Relaxed crystal structures

Tl4TeO5 (P1), relaxed in r2SCAN+rVV10:
{"group": "P1", "cell": {"a": 6.036, "b": 9.914, "c": 7.466, "alpha": 115.21, "beta": 101.36, "gamma": 105.73}, "sites": [["Tl", "1a", 0.04, 0.025, 0.52], ["Tl", "1a", 0.0692, 0.4971, 0.0739], ["Tl", "1a", 0.4231, 0.9009, 0.2363], ["Tl", "1a", 0.6456, 0.1302, 0.826], ["Tl", "1a", 0.8544, 0.3152, 0.4771], ["Tl", "1a", 0.2419, 0.739, 0.6115], ["Tl", "1a", 0.483, 0.4524, 0.7557], ["Tl", "1a", 0.6471, 0.6111, 0.3444], ["Te", "1a", 0.247, 0.2071, 0.1647], ["Te", "1a", 0.8447, 0.8406, 0.9102], ["O", "1a", 0.1969, 0.9743, 0.9558], ["O", "1a", 0.8958, 0.0728, 0.1188], ["O", "1a", 0.5807, 0.2975, 0.1819], ["O", "1a", 0.5111, 0.7513, 0.8968], ["O", "1a", 0.2357, 0.4083, 0.357], ["O", "1a", 0.8372, 0.6386, 0.7005], ["O", "1a", 0.3687, 0.1743, 0.3912], ["O", "1a", 0.7184, 0.8766, 0.687], ["O", "1a", 0.1163, 0.2344, 0.9353], ["O", "1a", 0.9721, 0.8059, 0.13]]}

Tl3HgTeO5 (P-1), relaxed in r2SCAN+rVV10:
{"group": "P-1", "cell": {"a": 5.975, "b": 10.545, "c": 7.25, "alpha": 114.23, "beta": 96.32, "gamma": 107.74}, "sites": [["Hg", "2i", 0.0675, 0.4416, 0.107], ["Tl", "2i", 0.3438, 0.8963, 0.2397], ["Tl", "2i", 0.7882, 0.2553, 0.4054], ["Tl", "2i", 0.3504, 0.336, 0.6997], ["Te", "2i", 0.2112, 0.1647, 0.1058], ["O", "2i", 0.1535, 0.9483, 0.925], ["O", "2i", 0.5435, 0.2456, 0.1149], ["O", "2i", 0.1768, 0.3495, 0.2932], ["O", "2i", 0.2957, 0.1405, 0.3471], ["O", "2i", 0.1049, 0.1927, 0.873]]}

Tl4TeO5 (P21), relaxed in r2SCAN+rVV10:
{"group": "P2_1", "cell": {"a": 8.581, "b": 5.382, "c": 8.066, "beta": 94.7}, "sites": [["Tl", "2a", 0.2534, 0.4731, 0.2718], ["Tl", "2a", 0.043, 0.5451, 0.6617], ["Tl", "2a", 0.4674, 0.4423, 0.8172], ["Tl", "2a", 0.3212, -0.04, 0.5963], ["Te", "2a", 0.1598, 0.0158, 0.9745], ["O", "2a", 0.0358, 0.3051, 0.0712], ["O", "2a", 0.2812, 0.7612, 0.8851], ["O", "2a", 0.342, 0.2195, 1.0299], ["O", "2a", 0.1778, 0.8958, 0.1955], ["O", "2a", 0.1193, 0.1464, 0.7569]]}
